Relaxed structures from a DFT study of interstitial H in ZrO2 (P21/c)

They can include metastable forms and reference structures, such as a clean host or a free molecule. Learned potentials proposed many of the starting structures, and made any amorphous part.

A periodic cell (HO96Zr48, net moment 1 μB), relaxed in HSE06:
145
Lattice="-4.2917 -10.4497 -5.2508 4.2917 -10.4497 5.2508 -11.1685 5.2249 5.2802" pbc="T T T"
Zr -3.364 -10.228 -3.732
O -4.957 -9.114 -2.733
O -4.478 -11.783 -2.5
O -4.496 -6.575 -2.505
O -2.624 -14.77 -1.819
O -7.78 -9.627 -1.768
O -2.622 -9.549 -1.838
O -2.618 -4.333 -1.841
Zr -5.994 -10.589 -1.557
Zr -6.054 -5.444 -1.516
Zr -3.804 -13.28 -1.093
Zr -8.966 -8.062 -1.077
Zr -3.793 -8.037 -1.088
O -7.174 -12.363 -0.95
O -2.105 -17.394 -0.784
O -2.111 -12.153 -0.784
O -7.244 -6.959 -0.797
O -12.408 -6.942 -0.767
O -2.095 -6.936 -0.791
O -0.23 -19.626 -0.102
O -5.397 -14.397 -0.114
O -0.23 -14.399 -0.125
O -10.536 -9.181 -0.104
O -5.364 -9.16 -0.121
O -0.24 -9.18 -0.129
O -10.53 -3.963 -0.104
O -5.371 -3.951 -0.118
O -0.224 -3.945 -0.135
O -4.988 -11.702 0.126
O -10.074 -6.504 0.144
O -4.92 -6.483 0.125
O -3.063 -13.946 0.804
O -8.21 -8.721 0.815
O -3.044 -8.732 0.799
O -13.35 -3.506 0.812
O -8.204 -3.508 0.81
O -3.036 -3.504 0.779
Zr -1.342 -18.061 1.095
Zr -1.335 -12.837 1.103
Zr -11.64 -7.619 1.125
Zr -6.492 -7.604 1.117
Zr -1.322 -7.617 1.103
Zr -11.636 -2.392 1.119
Zr -6.49 -2.384 1.115
Zr -1.323 -2.383 1.075
Zr -6.482 -12.885 1.161
Zr -4.237 -15.462 1.536
Zr 0.911 -15.453 1.52
Zr -9.406 -10.229 1.532
Zr -4.245 -10.223 1.532
Zr 0.907 -10.222 1.527
Zr -4.228 -4.995 1.533
Zr 0.907 -4.995 1.527
Zr -4.248 0.196 1.543
Zr -9.389 -5.005 1.559
O -2.526 -16.557 1.834
O -7.67 -11.345 1.769
O -2.543 -11.349 1.839
O -7.685 -6.127 1.849
O -2.527 -6.127 1.83
O -7.702 -0.898 1.849
O -2.503 -0.875 1.822
O -12.835 -6.118 1.857
O -5.813 -14.337 2.519
O -0.658 -14.334 2.503
O -10.964 -9.106 2.526
O -5.813 -9.112 2.506
O -0.662 -9.108 2.512
O -10.971 -3.882 2.523
O -5.853 -3.906 2.495
O -0.654 -3.861 2.504
O -5.791 1.342 2.523
O -0.212 -11.795 2.748
O -5.384 -1.365 2.749
O -5.354 -17.018 2.767
O -10.511 -11.788 2.775
O -5.362 -11.808 2.763
O -10.511 -6.569 2.775
O -5.33 -6.576 2.75
O -0.2 -6.571 2.755
O -10.511 -1.344 2.77
O -8.629 -14.781 3.438
O -3.483 -14.788 3.433
O -8.634 -9.574 3.427
O -3.485 -9.56 3.424
O 1.663 -9.561 3.439
O -8.64 -4.323 3.442
O -3.415 -4.285 3.382
O -8.632 0.902 3.432
Zr -6.927 -15.906 3.75
Zr -6.919 -10.67 3.733
Zr -1.771 -10.67 3.732
Zr -1.773 -5.461 3.723
Zr -12.068 -0.217 3.745
Zr -6.926 -0.229 3.74
Zr -12.076 -10.665 3.755
Zr -12.07 -5.441 3.753
Zr -6.887 -5.442 3.754
H -2.551 -2.687 3.806
Zr 0.482 -13.285 4.148
Zr -9.829 -13.286 4.175
Zr -4.669 -13.289 4.18
Zr -9.816 -8.059 4.172
Zr -4.677 -8.058 4.165
Zr 0.473 -8.063 4.165
Zr -4.863 -2.951 4.206
Zr -9.823 -2.836 4.178
Zr -9.825 2.39 4.167
O 2.197 -12.171 4.445
O -8.106 -12.173 4.455
O -2.964 -12.165 4.473
O -8.107 -6.963 4.478
O -2.962 -6.944 4.472
O -8.123 -1.709 4.488
O -6.24 -9.197 5.135
O -1.089 -9.186 5.141
O -6.446 -3.956 5.251
O -10.941 -11.716 5.399
O -5.786 -11.725 5.39
O -0.624 -11.719 5.379
O -10.941 -6.491 5.401
O -5.777 -6.529 5.401
O -0.632 -6.495 5.389
O -10.947 -1.252 5.402
O -5.796 -1.264 5.391
O -10.932 3.965 5.395
O -9.067 -8.737 6.065
O -3.905 -8.739 6.055
O 1.229 -8.725 6.081
O -9.121 -3.463 6.104
O -3.948 -3.503 6.057
O -9.067 1.723 6.069
Zr -7.359 -7.609 6.371
Zr -2.199 -7.618 6.368
Zr -7.365 -2.385 6.397
Zr -5.108 -10.228 6.79
Zr -5.122 -5.015 6.797
O -8.547 -11.349 7.102
O -8.55 -6.107 7.108
O -3.396 -6.127 7.104
O -8.564 -0.873 7.13
O -6.672 -9.108 7.769
O -6.678 -3.878 7.824
O -6.223 -6.568 8.023
Zr -7.781 -5.435 9.005

A periodic cell (HO96Zr48, charge -1), relaxed in HSE06:
145
Lattice="-4.2917 -10.4497 -5.2508 4.2917 -10.4497 5.2508 -11.1685 5.2249 5.2802" pbc="T T T"
Zr -3.38 -10.227 -3.831
O -4.955 -9.11 -2.726
O -4.507 -11.803 -2.496
O -4.49 -6.564 -2.487
O -2.606 -14.768 -1.848
O -7.775 -9.553 -1.817
O -2.62 -9.569 -1.846
O -2.623 -4.331 -1.823
Zr -6.046 -10.665 -1.524
Zr -6.06 -5.444 -1.511
Zr -3.807 -13.287 -1.111
Zr -8.966 -8.064 -1.084
Zr -3.805 -8.083 -1.114
O -2.144 -17.344 -0.765
O -7.257 -12.153 -0.784
O -2.096 -12.164 -0.801
O -2.094 -6.953 -0.8
O -12.407 -6.923 -0.783
O -7.261 -6.941 -0.772
O -0.46 -19.54 -0.067
O -5.37 -14.401 -0.135
O -0.222 -14.396 -0.131
O -10.533 -9.184 -0.107
O -5.38 -9.182 -0.108
O -0.216 -9.183 -0.127
O -10.534 -3.954 -0.104
O -5.388 -3.952 -0.117
O -0.22 -3.981 -0.121
O -4.929 -11.721 0.139
O -10.069 -6.497 0.145
O -4.931 -6.5 0.136
O -3.039 -13.955 0.785
O -8.204 -8.746 0.812
O -3.042 -8.749 0.785
O -8.201 -3.511 0.807
O -3.064 -3.525 0.785
O -13.418 -3.356 0.944
Zr -1.342 -18.057 1.128
Zr -6.492 -12.844 1.105
Zr -1.331 -12.836 1.096
Zr -11.638 -7.611 1.115
Zr -6.495 -7.621 1.115
Zr -1.335 -7.625 1.101
Zr -11.638 -2.36 1.141
Zr -6.493 -2.388 1.111
Zr -1.369 -2.403 1.122
Zr 0.91 -15.451 1.519
Zr -4.231 -15.445 1.525
Zr -4.25 -10.229 1.536
Zr 0.928 -10.232 1.541
Zr -9.401 -5 1.543
Zr -4.252 -5.013 1.524
Zr 0.917 -5.007 1.527
Zr -4.249 0.231 1.536
Zr -9.403 -10.242 1.557
O -2.54 -11.353 1.841
O -12.83 -6.101 1.819
O -2.538 -6.135 1.832
O -2.551 -0.895 1.845
O -2.544 -16.548 1.866
O -7.697 -11.367 1.861
O -7.692 -6.126 1.857
O -7.694 -0.903 1.861
O -5.763 -14.326 2.494
O -0.654 -14.326 2.499
O -10.958 -9.111 2.521
O -5.812 -9.107 2.517
O -0.652 -9.113 2.5
O -10.957 -3.876 2.525
O -5.812 -3.884 2.512
O -0.655 -3.898 2.5
O -5.816 1.344 2.516
O -5.352 -17.016 2.76
O -10.522 -11.833 2.784
O -5.363 -11.79 2.771
O -0.207 -11.789 2.751
O -10.517 -6.568 2.77
O -5.362 -6.569 2.764
O -0.209 -6.573 2.754
O -10.503 -1.34 2.785
O -5.365 -1.34 2.762
O -8.422 -14.601 3.252
O -3.47 -14.765 3.437
O -8.636 -9.555 3.444
O -3.478 -9.547 3.419
O 1.682 -9.547 3.426
O -8.627 -4.323 3.436
O -3.469 -4.321 3.393
O -8.628 0.9 3.438
Zr -6.909 -15.89 3.716
Zr -1.769 -10.671 3.729
Zr -1.768 -5.452 3.727
Zr -12.09 -5.435 3.741
Zr -6.923 -5.448 3.747
Zr -6.925 -0.227 3.75
Zr -12.059 -10.698 3.763
Zr -6.939 -10.693 3.758
Zr -12.079 -0.219 3.764
Zr -4.665 -2.837 4.146
Zr -9.804 -13.423 4.248
Zr -4.675 -13.284 4.163
Zr 0.485 -13.277 4.15
Zr -9.833 -8.055 4.176
Zr -4.684 -8.065 4.165
Zr 0.49 -8.061 4.161
Zr -9.824 -2.836 4.186
Zr -9.831 2.389 4.179
O -8.114 -12.169 4.512
O -2.971 -12.156 4.477
O 2.169 -12.157 4.463
O -8.122 -6.93 4.489
O -2.977 -6.936 4.467
O -8.115 -1.712 4.501
H -9.825 -15.363 4.711
O -6.246 -9.181 5.149
O -1.102 -9.181 5.125
O -6.233 -3.952 5.15
O -10.958 -11.7 5.418
O -5.773 -11.711 5.403
O -0.642 -11.715 5.384
O -10.936 -6.492 5.407
O -5.786 -6.494 5.39
O -0.651 -6.485 5.381
O -10.935 -1.285 5.413
O -5.782 -1.276 5.4
O -11.019 3.868 5.433
O -3.905 -8.746 6.047
O -3.87 -3.547 5.968
O -9.068 -8.716 6.073
O 1.184 -8.689 6.082
O -9.046 -3.521 6.072
O -9.052 1.712 6.061
Zr -7.351 -7.604 6.386
Zr -2.192 -7.62 6.356
Zr -7.336 -2.396 6.395
Zr -5.105 -10.22 6.799
Zr -5.075 -4.989 6.783
O -8.515 -11.284 7.109
O -3.398 -6.151 7.097
O -8.53 -6.119 7.139
O -8.552 -0.915 7.12
O -6.666 -9.098 7.783
O -6.642 -3.926 7.799
O -6.189 -6.573 8.03
Zr -7.725 -5.43 9.046

A periodic cell (HO96Zr48, charge +1), relaxed in HSE06:
145
Lattice="-4.2917 -10.4497 -5.2508 4.2917 -10.4497 5.2508 -11.1685 5.2249 5.2802" pbc="T T T"
Zr -3.362 -10.227 -3.741
O -4.953 -9.111 -2.744
O -4.48 -11.783 -2.502
O -4.497 -6.573 -2.503
O -2.629 -14.774 -1.829
O -7.777 -9.621 -1.776
O -2.621 -9.544 -1.84
O -2.619 -4.329 -1.835
Zr -5.983 -10.573 -1.564
Zr -6.058 -5.445 -1.515
Zr -3.804 -13.278 -1.093
Zr -8.967 -8.066 -1.077
Zr -3.788 -8.033 -1.09
O -7.182 -12.335 -0.942
O -2.108 -17.39 -0.788
O -2.114 -12.153 -0.782
O -7.248 -6.96 -0.795
O -12.41 -6.948 -0.768
O -2.098 -6.927 -0.777
O -0.227 -19.625 -0.123
O -5.406 -14.39 -0.118
O -0.241 -14.404 -0.122
O -10.535 -9.197 -0.099
O -5.362 -9.151 -0.124
O -0.231 -9.178 -0.123
O -10.533 -3.966 -0.103
O -5.383 -3.95 -0.106
O -0.228 -3.949 -0.127
O -4.99 -11.699 0.125
O -10.079 -6.509 0.142
O -4.924 -6.479 0.132
O -3.069 -13.948 0.802
O -8.208 -8.726 0.813
O -3.043 -8.731 0.8
O -13.352 -3.505 0.806
O -8.208 -3.511 0.815
O -3.047 -3.503 0.795
Zr -1.339 -18.057 1.09
Zr -1.342 -12.838 1.11
Zr -11.648 -7.623 1.127
Zr -6.491 -7.613 1.109
Zr -1.332 -7.613 1.111
Zr -11.644 -2.388 1.119
Zr -6.501 -2.389 1.105
Zr -1.327 -2.381 1.077
Zr -6.478 -12.883 1.171
Zr -4.237 -15.464 1.538
Zr 0.907 -15.454 1.526
Zr -9.401 -10.231 1.539
Zr -4.244 -10.224 1.532
Zr 0.903 -10.232 1.527
Zr -9.412 -5.008 1.546
Zr -4.242 -4.995 1.535
Zr 0.897 -4.994 1.527
Zr -4.239 0.208 1.535
O -2.529 -16.561 1.834
O -7.67 -11.345 1.775
O -2.546 -11.349 1.844
O -7.699 -6.13 1.844
O -7.688 -0.891 1.846
O -2.507 -0.875 1.825
O -12.837 -6.118 1.857
O -2.544 -6.12 1.854
O -5.814 -14.339 2.521
O -0.662 -14.333 2.51
O -10.971 -9.111 2.528
O -5.813 -9.114 2.505
O -0.66 -9.106 2.51
O -10.972 -3.879 2.524
O -5.84 -3.902 2.531
O -0.677 -3.862 2.513
O -5.794 1.334 2.523
O -5.357 -17.024 2.766
O -10.518 -11.79 2.765
O -5.363 -11.808 2.767
O -0.212 -11.792 2.754
O -10.518 -6.572 2.775
O -5.364 -6.572 2.761
O -0.212 -6.565 2.759
O -5.37 -1.37 2.764
O -10.509 -1.342 2.773
O -8.633 -14.783 3.435
O -3.486 -14.788 3.434
O -8.639 -9.573 3.425
O -3.486 -9.555 3.427
O 1.669 -9.554 3.424
O -8.652 -4.344 3.443
O -3.477 -4.278 3.426
O -8.636 0.895 3.436
Zr -6.922 -10.668 3.734
Zr -1.773 -10.668 3.735
Zr -6.958 -5.488 3.738
Zr -1.776 -5.463 3.738
Zr -12.07 -0.215 3.749
Zr -6.935 -0.217 3.737
Zr -6.926 -15.911 3.751
Zr -12.079 -10.668 3.754
Zr -12.076 -5.442 3.756
H -2.52 -2.652 3.837
Zr -9.829 -13.282 4.167
Zr -4.674 -13.29 4.179
Zr 0.477 -13.284 4.154
Zr -9.844 -8.072 4.173
Zr -4.682 -8.061 4.165
Zr 0.474 -8.063 4.16
Zr -4.847 -2.888 4.165
Zr -9.834 -2.834 4.174
Zr -9.829 2.392 4.171
O 2.192 -12.167 4.448
O -8.11 -12.171 4.456
O -2.967 -12.167 4.475
O -8.13 -6.968 4.476
O -2.975 -6.934 4.478
O -8.11 -1.727 4.48
O -6.245 -9.19 5.137
O -1.09 -9.179 5.139
O -6.295 -3.988 5.155
O -10.941 -11.715 5.395
O -5.789 -11.723 5.392
O -0.635 -11.715 5.387
O -10.948 -6.497 5.404
O -5.797 -6.506 5.392
O -0.64 -6.489 5.385
O -10.94 -1.263 5.407
O -5.777 -1.297 5.382
O -10.934 3.962 5.392
O -3.94 -3.496 6.042
O -9.07 -8.743 6.062
O -3.912 -8.735 6.058
O 1.234 -8.726 6.069
O -9.081 -3.499 6.079
O -9.071 1.717 6.07
Zr -7.361 -7.621 6.376
Zr -2.199 -7.623 6.368
Zr -7.382 -2.387 6.393
Zr -5.11 -10.23 6.789
Zr -5.106 -5.015 6.805
O -8.551 -11.351 7.111
O -8.55 -6.118 7.103
O -3.395 -6.124 7.104
O -8.561 -0.889 7.114
O -6.673 -9.107 7.772
O -6.673 -3.88 7.779
O -6.22 -6.568 8.021
Zr -7.784 -5.441 8.999

A periodic cell (HO96Zr48, net moment 1 μB), relaxed in HSE06:
145
Lattice="-4.2917 -10.4497 -5.2508 4.2917 -10.4497 5.2508 -11.1685 5.2249 5.2802" pbc="T T T"
Zr -3.375 -10.233 -3.758
O -4.96 -9.106 -2.749
O -4.501 -11.794 -2.502
O -4.497 -6.565 -2.502
O -2.625 -14.774 -1.84
O -7.775 -9.556 -1.827
O -2.625 -9.564 -1.838
O -2.628 -4.326 -1.833
Zr -6.058 -10.67 -1.524
Zr -6.065 -5.448 -1.52
Zr -3.82 -13.28 -1.103
Zr -8.964 -8.067 -1.089
Zr -3.816 -8.068 -1.11
O -2.113 -17.384 -0.79
O -7.261 -12.164 -0.779
O -2.105 -12.166 -0.798
O -12.396 -6.956 -0.79
O -7.26 -6.942 -0.783
O -2.105 -6.944 -0.801
O -0.263 -19.615 -0.127
O -5.383 -14.402 -0.12
O -0.229 -14.4 -0.129
O -10.533 -9.183 -0.108
O -5.383 -9.18 -0.12
O -0.228 -9.18 -0.128
O -10.541 -3.956 -0.106
O -5.393 -3.956 -0.118
O -0.231 -3.966 -0.127
O -4.93 -11.718 0.129
O -10.076 -6.494 0.136
O -4.931 -6.495 0.13
O -3.051 -13.957 0.79
O -8.204 -8.736 0.804
O -3.052 -8.736 0.788
O -8.21 -3.506 0.804
O -3.064 -3.516 0.79
O -13.406 -3.396 0.882
Zr -1.343 -18.068 1.106
Zr -6.495 -12.839 1.11
Zr -1.342 -12.836 1.098
Zr -11.643 -7.62 1.116
Zr -6.494 -7.614 1.11
Zr -1.345 -7.615 1.099
Zr -11.648 -2.375 1.129
Zr -6.498 -2.39 1.112
Zr -1.359 -2.396 1.107
Zr -4.241 -15.449 1.526
Zr 0.906 -15.445 1.523
Zr -9.4 -10.227 1.544
Zr -4.249 -10.225 1.528
Zr 0.903 -10.225 1.522
Zr -9.404 -4.999 1.544
Zr -4.254 -5.005 1.531
Zr 0.902 -5.004 1.521
Zr -4.252 0.223 1.531
O -2.538 -16.568 1.839
O -7.692 -11.346 1.849
O -2.541 -11.346 1.836
O -12.831 -6.116 1.844
O -7.692 -6.12 1.847
O -2.541 -6.123 1.837
O -2.548 -0.901 1.843
O -7.694 -0.896 1.85
O -5.809 -14.336 2.511
O -0.664 -14.328 2.501
O -10.967 -9.105 2.521
O -5.814 -9.106 2.511
O -0.662 -9.104 2.5
O -10.968 -3.876 2.522
O -5.816 -3.881 2.514
O -0.664 -3.885 2.502
O -5.815 1.343 2.512
O -0.212 -11.789 2.749
O -5.349 -17.022 2.756
O -10.516 -11.791 2.781
O -5.363 -11.794 2.759
O -10.512 -6.566 2.768
O -5.364 -6.568 2.763
O -0.21 -6.566 2.75
O -10.514 -1.339 2.773
O -5.365 -1.343 2.764
O -8.6 -14.752 3.435
O -3.485 -14.777 3.425
O -8.637 -9.549 3.436
O -3.484 -9.549 3.421
O 1.668 -9.548 3.413
O -8.637 -4.325 3.433
O -3.485 -4.326 3.424
O -8.64 0.893 3.437
Zr -6.887 -15.908 3.735
Zr -6.925 -10.669 3.741
Zr -1.776 -10.67 3.729
Zr -12.082 -5.443 3.748
Zr -6.928 -5.444 3.74
Zr -1.774 -5.446 3.73
Zr -6.928 -0.224 3.743
Zr -12.086 -10.667 3.753
Zr -12.084 -0.219 3.753
Zr -9.845 -13.262 4.193
Zr -4.68 -13.282 4.163
Zr 0.464 -13.283 4.151
Zr -9.833 -8.055 4.171
Zr -4.68 -8.059 4.162
Zr 0.473 -8.056 4.153
Zr -9.834 -2.832 4.174
Zr -4.678 -2.833 4.164
Zr -9.838 2.384 4.173
O -8.121 -12.161 4.476
O -2.972 -12.163 4.468
O 2.162 -12.161 4.458
O -8.121 -6.936 4.48
O -2.972 -6.938 4.469
O -8.121 -1.716 4.483
H -9.313 -15.617 4.836
O -6.247 -9.175 5.143
O -1.095 -9.178 5.13
O -6.244 -3.956 5.146
O -10.951 -11.71 5.399
O -5.789 -11.711 5.389
O -0.645 -11.718 5.383
O -10.945 -6.491 5.4
O -5.79 -6.491 5.395
O -0.641 -6.491 5.379
O -10.945 -1.274 5.403
O -5.793 -1.271 5.398
O -10.995 3.92 5.406
O 1.231 -8.73 6.048
O -9.072 -8.721 6.067
O -3.914 -8.734 6.054
O -9.064 -3.511 6.065
O -3.913 -3.511 6.058
O -9.069 1.719 6.064
Zr -7.358 -7.611 6.373
Zr -2.204 -7.615 6.358
Zr -7.356 -2.391 6.377
Zr -5.11 -10.224 6.793
Zr -5.111 -5.004 6.789
O -8.534 -11.305 7.101
O -8.55 -6.117 7.113
O -3.394 -6.119 7.101
O -8.552 -0.896 7.109
O -6.672 -9.096 7.776
O -6.658 -3.88 7.783
O -6.216 -6.558 8.031
Zr -7.797 -5.449 9.009

A periodic cell (HO96Zr48, charge -1), relaxed in HSE06:
145
Lattice="-4.2917 -10.4497 -5.2508 4.2917 -10.4497 5.2508 -11.1685 5.2249 5.2802" pbc="T T T"
Zr -3.37 -10.229 -3.731
O -4.962 -9.116 -2.731
O -4.48 -11.782 -2.5
O -4.499 -6.579 -2.505
O -2.624 -14.764 -1.811
O -7.784 -9.625 -1.765
O -2.625 -9.549 -1.839
O -2.62 -4.337 -1.844
Zr -6.004 -10.597 -1.554
Zr -6.053 -5.444 -1.515
Zr -3.809 -13.279 -1.092
Zr -8.971 -8.056 -1.077
Zr -3.798 -8.04 -1.087
O -7.177 -12.366 -0.95
O -2.107 -17.396 -0.781
O -2.115 -12.152 -0.784
O -7.244 -6.958 -0.799
O -12.414 -6.936 -0.769
O -2.099 -6.939 -0.796
O -0.233 -19.626 -0.095
O -5.395 -14.4 -0.111
O -0.233 -14.396 -0.126
O -10.54 -9.172 -0.108
O -5.368 -9.162 -0.121
O -0.256 -9.179 -0.134
O -10.529 -3.965 -0.105
O -5.368 -3.953 -0.118
O -0.226 -3.939 -0.142
O -4.986 -11.698 0.124
O -10.074 -6.503 0.144
O -4.92 -6.482 0.121
O -3.064 -13.945 0.805
O -8.215 -8.714 0.814
O -3.048 -8.731 0.799
O -13.349 -3.516 0.807
O -8.2 -3.511 0.806
O -3.033 -3.508 0.77
Zr -1.345 -18.064 1.095
Zr -1.334 -12.838 1.1
Zr -11.639 -7.616 1.121
Zr -6.492 -7.598 1.122
Zr -1.321 -7.616 1.1
Zr -11.635 -2.399 1.119
Zr -6.483 -2.383 1.124
Zr -1.326 -2.385 1.072
Zr -6.488 -12.884 1.156
Zr -4.24 -15.462 1.536
Zr 0.908 -15.458 1.516
Zr -9.407 -10.227 1.529
Zr -4.248 -10.223 1.533
Zr 0.904 -10.213 1.527
Zr -4.229 -4.995 1.543
Zr 0.91 -4.993 1.527
Zr -4.256 0.19 1.549
Zr -9.372 -5.006 1.569
O -2.526 -16.556 1.833
O -2.545 -11.35 1.834
O -7.665 -11.331 1.767
O -2.519 -6.124 1.819
O -2.506 -0.876 1.821
O -12.84 -6.122 1.858
O -7.671 -6.126 1.851
O -7.713 -0.908 1.854
O -5.812 -14.336 2.518
O -0.659 -14.337 2.501
O -10.966 -9.104 2.522
O -5.815 -9.112 2.507
O -0.67 -9.108 2.512
O -10.975 -3.888 2.521
O -5.857 -3.906 2.486
O -0.642 -3.859 2.499
O -5.792 1.348 2.522
O -0.219 -11.799 2.748
O -5.301 -6.586 2.736
O -5.391 -1.362 2.745
O -5.355 -17.013 2.766
O -10.505 -11.787 2.781
O -5.361 -11.808 2.764
O -10.511 -6.568 2.774
O -0.197 -6.573 2.754
O -10.516 -1.349 2.77
O -8.619 -14.767 3.423
O -3.481 -14.787 3.432
O -8.634 -9.574 3.426
O -3.485 -9.567 3.421
O 1.655 -9.563 3.447
O -8.635 -4.306 3.439
O -3.373 -4.261 3.357
O -8.63 0.911 3.425
Zr -6.941 -15.898 3.739
Zr -6.922 -10.674 3.733
Zr -1.773 -10.674 3.732
Zr -1.772 -5.459 3.717
Zr -12.067 -0.219 3.743
Zr -6.921 -0.235 3.739
Zr -12.076 -10.664 3.757
Zr -12.069 -5.441 3.751
Zr -6.833 -5.417 3.78
H -2.592 -2.695 3.784
Zr 0.483 -13.287 4.147
Zr -9.825 -13.3 4.164
Zr -4.671 -13.291 4.183
Zr -9.804 -8.053 4.174
Zr -4.682 -8.062 4.163
Zr 0.47 -8.065 4.167
Zr -9.818 -2.841 4.182
Zr -9.829 2.39 4.158
Zr -4.88 -3.006 4.255
O 2.196 -12.173 4.445
O -8.107 -12.173 4.457
O -2.963 -12.165 4.474
O -8.111 -6.963 4.488
O -2.957 -6.949 4.462
O -8.135 -1.69 4.496
O -6.239 -9.221 5.134
O -1.089 -9.193 5.14
O -6.564 -3.938 5.294
O -10.945 -11.716 5.401
O -5.783 -11.739 5.391
O -0.619 -11.724 5.378
O -5.784 -6.6 5.402
O -10.945 -6.488 5.4
O -0.63 -6.498 5.391
O -10.958 -1.241 5.4
O -5.793 -1.247 5.386
O -10.934 3.968 5.394
O -3.898 -8.752 6.048
O -9.072 -8.748 6.063
O 1.225 -8.724 6.085
O -3.955 -3.467 6.076
O -9.162 -3.434 6.122
O -9.068 1.725 6.065
Zr -7.369 -7.603 6.372
Zr -2.204 -7.615 6.365
Zr -7.357 -2.375 6.401
Zr -5.141 -5.02 6.734
Zr -5.11 -10.232 6.788
O -8.552 -11.358 7.101
O -8.572 -6.108 7.119
O -3.396 -6.131 7.091
O -8.571 -0.86 7.145
O -6.675 -9.119 7.766
O -6.691 -3.884 7.84
O -6.238 -6.578 8.019
Zr -7.778 -5.431 8.999
